Relaxed structures: Pnnm CuSe2(010) on F-43m AlSb(110)

3 cells of CuSe2(010) on 2 of AlSb(110), with [101] along [001]; the film is strained by +0.6% and −4.8% in the plane and +3.4% along its normal. The learned potential PET-MAD placed the film on the substrate, for up to three pairs of terminations. DFT then relaxed up to 6 Å on each side of the interface, with the rest of the substrate held and the rest of the film rigid, and the same atoms of each slab alone.

The interface (22 Al, 12 Cu, 22 Sb and 24 Se atoms), relaxed in r2SCAN+rVV10:
80
Lattice="0 6.1652 0 -8.7189 0 0 0 0 50.4" pbc="T T F"
Sb -6.543 1.735 7.536
Sb -2.184 1.735 7.536
Al -4.366 0.486 8.346
Al -0.007 0.486 8.346
Al -6.537 3.056 9.864
Al -2.177 3.056 9.864
Sb -8.717 4.606 10.002
Sb -4.357 4.606 10.002
Sb -6.538 1.57 12.117
Sb -2.178 1.57 12.117
Al -4.36 0.02 12.162
Al -0.001 0.02 12.162
Al -6.539 3.083 14.319
Al -2.18 3.083 14.319
Sb -4.359 4.624 14.319
Sb 0 4.624 14.319
Al -4.359 0 16.499
Al 0 0 16.499
Sb -6.539 1.541 16.499
Sb -2.18 1.541 16.499
Al -6.539 3.083 18.679
Al -2.18 3.083 18.679
Sb -4.359 4.624 18.679
Sb 0 4.624 18.679
Al -4.359 0 20.858
Al 0 0 20.858
Sb -6.539 1.541 20.858
Sb -2.18 1.541 20.858
Al -6.539 3.083 23.038
Al -2.18 3.083 23.038
Sb -4.359 4.624 23.038
Sb 0 4.624 23.038
Al -4.396 0.041 25.172
Sb -2.182 1.516 25.181
Al 0 6.148 25.237
Sb -6.573 1.581 25.261
Al -2.231 3.044 27.347
Sb -4.344 4.662 27.31
Sb -0.066 4.605 27.435
Al -6.531 3.169 27.452
Al -0.271 0.201 29.43
Sb -6.529 1.288 29.404
Al -4.163 6.152 29.513
Sb -2.308 1.882 29.703
Se -3.877 4.558 31.248
Se -0.659 6.053 31.856
Se -6.541 2.144 31.955
Cu -2.976 0.109 32.733
Cu -5.831 4.385 32.667
Cu -0.094 2.103 32.876
Se -8.2 4.427 33.169
Se -5.268 0.45 33.28
Se -2.417 2.385 33.318
Se -5.228 3.405 34.996
Se -2.378 5.335 35.048
Se -8.135 1.285 35.126
Cu -2.834 2.995 35.692
Cu 0.001 5.13 35.739
Cu -5.764 1.068 35.775
Se -6.34 4.898 36.429
Se -3.409 0.748 36.479
Se -0.501 2.839 36.508
Se -6.329 1.796 38.256
Se -3.423 3.851 38.256
Se -0.516 5.906 38.256
Cu -8.693 2.05 38.987
Cu -5.786 4.105 38.987
Cu -2.88 6.16 38.987
Se -5.249 0.266 39.657
Se -2.343 2.321 39.657
Se -8.156 4.376 39.657
Se -8.181 1.328 41.596
Se -5.275 3.383 41.596
Se -2.368 5.438 41.596
Cu -5.752 0.971 41.987
Cu -2.846 3.026 41.987
Cu -8.658 5.081 41.987
Se -3.483 0.845 42.941
Se -0.577 2.9 42.941
Se -6.389 4.955 42.941

The strained slab of Pnnm CuSe2(010) alone (12 Cu and 24 Se atoms), relaxed in r2SCAN+rVV10:
36
Lattice="0 6.1652 0 -8.7189 0 0 0 0 25.6" pbc="T T F"
Se -6.386 1.868 7.177
Se -3.48 3.923 7.177
Se -0.574 5.978 7.177
Cu -8.65 1.985 8.119
Cu -5.743 4.04 8.119
Cu -2.837 6.095 8.12
Se -5.246 0.258 8.474
Se -2.339 2.313 8.473
Se -8.152 4.368 8.472
Se -8.137 1.27 10.472
Se -5.231 3.325 10.472
Se -2.324 5.38 10.472
Cu -5.778 1.019 11.161
Cu -2.872 3.075 11.163
Cu -8.685 5.131 11.169
Se -3.424 0.776 11.844
Se -0.518 2.831 11.845
Se -6.33 4.886 11.844
Se -6.329 1.793 13.685
Se -3.423 3.848 13.685
Se -0.516 5.903 13.685
Cu -8.692 2.047 14.417
Cu -5.786 4.102 14.417
Cu -2.88 6.157 14.417
Se -5.249 0.263 15.087
Se -2.343 2.318 15.087
Se -8.155 4.373 15.087
Se -8.181 1.325 17.026
Se -5.274 3.38 17.026
Se -2.368 5.435 17.026
Cu -5.752 0.968 17.417
Cu -2.846 3.023 17.417
Cu -8.658 5.078 17.417
Se -3.483 0.842 18.37
Se -0.576 2.897 18.37
Se -6.389 4.952 18.37
